Relaxed crystal structures

As2S3 (Cm), relaxed in r2SCAN+rVV10:
{"group": "Cm", "cell": {"a": 6.043, "b": 10.621, "c": 4.572, "beta": 118.4}, "sites": [["As", "4b", 0.102, 0.3389, 0.305], ["S", "2a", 0.6025, 0, -0.0243], ["S", "4b", 0.1742, 0.1794, 0.0291]]}
